Relaxed structures: P-3m1 PtTe2(0001) on P42/nmc ZrO2(101)

3 cells of PtTe2(0001) on 2 of ZrO2(101), with [01-10] along [010]; the film is strained by +4.3% and +2.7% in the plane and −5.0% along its normal. The learned potential PET-MAD placed the film on the substrate, for up to three pairs of terminations. DFT then relaxed up to 6 Å on each side of the interface, with the rest of the substrate held and the rest of the film rigid, and the same atoms of each slab alone.

The interface (56 O, 9 Pt, 18 Te and 28 Zr atoms), relaxed in r2SCAN+rVV10:
111
Lattice="-7.1917 0 0 -3.5958 -6.3232 0 0 0 48" pbc="T T F"
O -5.413 -0.567 6.634
O -1.818 -0.567 6.634
O -7.19 -4.065 6.849
O -3.594 -4.065 6.849
Zr -8.994 -5.008 7.463
Zr -5.399 -5.008 7.463
Zr -7.173 -1.747 7.58
Zr -3.577 -1.747 7.58
O -5.387 -2.622 8.152
O -1.791 -2.622 8.152
O -7.2 -6.211 8.411
O -3.604 -6.211 8.411
O -8.995 -4.787 9.548
O -5.399 -4.787 9.548
O -7.187 -2.025 9.815
O -3.591 -2.025 9.815
Zr -5.392 -2.908 10.408
Zr -1.796 -2.908 10.408
Zr -7.19 -6.034 10.462
Zr -3.594 -6.034 10.462
O -5.393 -0.58 11.034
O -1.797 -0.58 11.034
O -7.193 -4.152 11.314
O -3.597 -4.152 11.314
O -5.394 -2.713 12.498
O -1.798 -2.713 12.498
O -7.192 -6.301 12.792
O -3.596 -6.301 12.792
Zr -7.192 -3.995 13.384
Zr -3.596 -3.995 13.384
Zr -5.394 -0.834 13.384
Zr -1.798 -0.834 13.384
O -8.99 -4.852 13.976
O -5.394 -4.852 13.976
O -7.192 -2.117 14.271
O -3.596 -2.117 14.271
O -5.394 -0.668 15.455
O -1.798 -0.668 15.455
O -7.192 -4.256 15.75
O -3.596 -4.256 15.75
Zr -8.99 -5.112 16.342
Zr -5.394 -5.112 16.342
Zr -7.192 -1.951 16.342
Zr -3.596 -1.951 16.342
O -5.394 -2.807 16.934
O -1.798 -2.807 16.934
O -7.192 -0.072 17.229
O -3.596 -0.072 17.229
O -8.99 -4.946 18.413
O -5.394 -4.946 18.413
O -7.192 -2.211 18.708
O -3.596 -2.211 18.708
Zr -7.192 -6.229 19.3
Zr -3.596 -6.229 19.3
Zr -5.394 -3.067 19.3
Zr -1.798 -3.067 19.3
O -5.394 -0.762 19.892
O -1.798 -0.762 19.892
O -7.192 -4.35 20.187
O -3.596 -4.35 20.187
O -5.458 -2.902 21.373
O -1.789 -2.917 21.369
O -7.194 -0.182 21.665
O -3.566 -0.126 21.651
Zr -5.358 -1.011 22.193
Zr -7.173 -4.178 22.284
Zr -3.522 -4.162 22.259
Zr -1.798 -1.034 22.27
O -8.964 -5.083 22.836
O -5.329 -4.988 22.909
O -3.601 -2.276 23.069
O -7.322 -2.313 23.205
O -5.413 -0.923 24.23
O -2.009 -0.768 24.319
O -7.184 -4.536 24.623
O -3.471 -4.334 24.561
Zr -5.214 -5.193 25.098
Zr -8.927 -5.459 25.194
Zr -7.191 -2.113 25.242
Zr -3.577 -2.071 25.178
O -5.38 -3.101 25.767
O -1.764 -2.848 25.904
O -7.236 -0.16 25.942
O -4.034 -0.377 26.244
Te -5.896 -6.243 28.587
Te -9.578 -4.285 28.592
Te -6.029 -2.047 28.642
Pt -3.568 -2.089 29.847
Pt -7.159 -4.193 29.906
Pt -10.758 -6.298 29.977
Te -4.764 -4.176 31.191
Te -8.378 -2.102 31.19
Te -4.721 0 31.203
Te -5.915 -6.314 33.66
Te -9.511 -4.206 33.66
Te -5.915 -2.099 33.66
Pt -10.707 -6.314 34.95
Pt -7.111 -4.206 34.95
Pt -3.515 -2.098 34.95
Te -8.305 -6.315 36.239
Te -4.709 -4.207 36.239
Te -8.304 -2.1 36.239
Te -5.877 -6.317 38.775
Te -9.473 -4.209 38.775
Te -5.877 -2.101 38.775
Pt -10.665 -6.317 40.069
Pt -7.069 -4.21 40.069
Pt -3.473 -2.102 40.069
Te -8.259 -6.318 41.37
Te -4.663 -4.21 41.37
Te -8.259 -2.103 41.37

The strained slab of P-3m1 PtTe2(0001) alone (9 Pt and 18 Te atoms), relaxed in r2SCAN+rVV10:
27
Lattice="-7.1917 0 0 -3.5958 -6.3232 0 0 0 25.92" pbc="T T F"
Te -5.95 -6.31 6.571
Te -9.545 -4.202 6.571
Te -5.95 -2.094 6.572
Pt -10.738 -6.308 7.882
Pt -7.142 -4.201 7.882
Pt -3.546 -2.094 7.882
Te -8.333 -6.314 9.166
Te -4.737 -4.205 9.166
Te -8.333 -2.098 9.166
Te -5.901 -6.308 11.674
Te -9.497 -4.2 11.674
Te -5.901 -2.092 11.674
Pt -10.693 -6.307 12.964
Pt -7.097 -4.2 12.964
Pt -3.501 -2.092 12.964
Te -8.29 -6.309 14.253
Te -4.694 -4.201 14.253
Te -8.29 -2.093 14.253
Te -5.863 -6.31 16.789
Te -9.459 -4.202 16.789
Te -5.863 -2.095 16.789
Pt -10.651 -6.311 18.082
Pt -7.055 -4.203 18.082
Pt -3.459 -2.095 18.082
Te -8.244 -6.312 19.384
Te -4.649 -4.204 19.384
Te -8.244 -2.096 19.384
